Relaxed surfaces of Sc2SeIn2Te3 (R3m)

Miller indices refer to the conventional cell with roughly a = 4.1 Å, c = 47.7 Å. A slab's termination, or an adsorbate's site, needn't be the most stable one. Unless it was free, the lattice is the bulk crystal's, which may come from another functional.

A (0001) slab (4 In, 4 Sc, 2 Se and 6 Te atoms), relaxed in r2SCAN with the first 6 atoms held:
16
Lattice="4.1539 0 0 0 7.1948 0 0 0 30.7002" pbc="T T F"
Te 0 0 13.167
Te 2.077 3.597 13.167
In 2.077 1.199 15.539
In 0 4.797 15.539
Te 0 2.398 17.856
Te 2.077 5.996 17.856
In 0 7.118 7.814
Te 2.077 1.223 9.766
Te 0 4.764 9.791
Sc 2.077 5.995 11.435
Sc 0 2.4 11.511
Sc 2.077 3.613 19.591
Sc 0 7.177 19.579
Se 2.077 1.246 21.008
Se 0 4.765 20.958
In 0 2.507 22.832

A (0001) slab (2 In, 2 Sc, 1 Se and 3 Te atoms), relaxed in r2SCAN with the first 3 atoms held:
8
Lattice="4.1539 0 0 -2.077 3.5974 0 0 0 28.4278" pbc="T T F"
Sc 0 2.398 11.481
Te 0 0 13.167
In 2.077 1.199 15.539
In 0 0 7.58
Te 2.077 1.199 9.688
Te 0 2.398 17.496
Sc 0 0 19.423
Se 2.077 1.199 20.567
